Relaxed crystal structures

CaAu5Al (I-4m2), relaxed in r2SCAN:
{"group": "I-4m2", "cell": {"a": 7.071, "c": 5.288}, "sites": [["Ca", "2a", 0, 0, 0], ["Au", "2c", 0, 0.5, 0.25], ["Au", "8g", 0.3021, 0.3021, 0], ["Al", "2d", 0, 0.5, 0.75]]}

PtAu3Al4 (R3), relaxed in r2SCAN:
{"group": "R3", "cell": {"a": 7.186, "c": 8.542}, "sites": [["Pt", "3a", 0, 0, 0.14], ["Au", "9b", 0.3943, 0.446, 0.2479], ["Al", "3a", 0, 0, 0.8198], ["Al", "9b", 0.9575, 0.2271, 0.3523]]}

Au2AlO2 (R-3m), relaxed in r2SCAN:
{"group": "R-3m", "cell": {"a": 2.853, "c": 25.794}, "sites": [["Al", "3a", 0, 0, 0], ["O", "6c", 0, 0, 0.3709], ["Au", "6c", 0, 0, 0.2126]]}

Au2AlO2 (R-3m), relaxed in r2SCAN:
{"group": "R-3m", "cell": {"a": 2.855, "c": 26.632}, "sites": [["Au", "6c", 0, 0, 0.4514], ["Al", "3a", 0, 0, 0], ["O", "6c", 0, 0, 0.3693]]}

Au3AlO2 (R-3m), relaxed in r2SCAN:
{"group": "R-3m", "cell": {"a": 2.893, "c": 32.933}, "sites": [["Au", "3a", 0, 0, 0], ["Au", "6c", 0, 0, 0.2624], ["Al", "3b", 0, 0, 0.5], ["O", "6c", 0, 0, 0.1954]]}

Ag2Au7Al3O6 (C2/m), relaxed in r2SCAN:
{"group": "C2/m", "cell": {"a": 4.995, "b": 8.65, "c": 11.128, "beta": 98.17}, "sites": [["Al", "2a", 0, 0, 0], ["Al", "4g", 0, 0.335, 0], ["O", "4i", 0.6956, 0, 0.0845], ["O", "8j", 0.6933, 0.3322, 0.0872], ["Ag", "4i", 0.75, 0, 0.2838], ["Au", "8j", 0.7486, 0.3341, 0.2863], ["Au", "2d", 0, 0.5, 0.5], ["Au", "4h", 0, 0.1669, 0.5]]}

Ag3MgAu6Al2O6 (Cm), relaxed in r2SCAN:
{"group": "Cm", "cell": {"a": 5.105, "b": 8.831, "c": 10.855, "beta": 98.98}, "sites": [["Mg", "2a", -0.0072, 0, -0.0001], ["Al", "4b", -0.0005, 0.3332, -0.0002], ["O", "2a", 0.6665, 0, 0.0881], ["O", "4b", 0.7066, 0.3239, 0.0932], ["O", "2a", 0.3194, 0, 0.9061], ["O", "4b", 0.2901, 0.3199, 0.9109], ["Ag", "2a", 0.7699, 0, 0.2845], ["Au", "4b", 0.7727, 0.3317, 0.2873], ["Au", "2a", 0.2312, 0, 0.7133], ["Ag", "4b", 0.2374, 0.3348, 0.7147], ["Au", "2a", 0.5026, 0, 0.5], ["Au", "4b", 0.0025, 0.1659, 0.5005]]}

TaAu4Al (Cmmm), relaxed in r2SCAN:
{"group": "Cmmm", "cell": {"a": 4.883, "b": 8.59, "c": 4.857}, "sites": [["Ta", "2a", 0, 0, 0], ["Al", "2c", 0.5, 0, 0.5], ["Au", "4i", 0, 0.3363, 0], ["Au", "4j", 0, 0.164, 0.5]]}

Ta2Au6Al (Fmmm), relaxed in r2SCAN:
{"group": "Fmmm", "cell": {"a": 4.773, "b": 8.729, "c": 14.75}, "sites": [["Al", "4a", 0, 0, 0], ["Ta", "8i", 0, 0, 0.3216], ["Au", "8h", 0, 0.3452, 0], ["Au", "16m", 0, 0.3327, 0.3428]]}

Ta2Au6Al (C2/m), relaxed in r2SCAN:
{"group": "C2/m", "cell": {"a": 4.927, "b": 8.545, "c": 7.348, "beta": 97.43}, "sites": [["Al", "2a", 0, 0, 0], ["Ta", "4i", 0.6347, 0, 0.3476], ["Au", "4g", 0, 0.3404, 0], ["Au", "8j", 0.633, 0.3346, 0.3244]]}
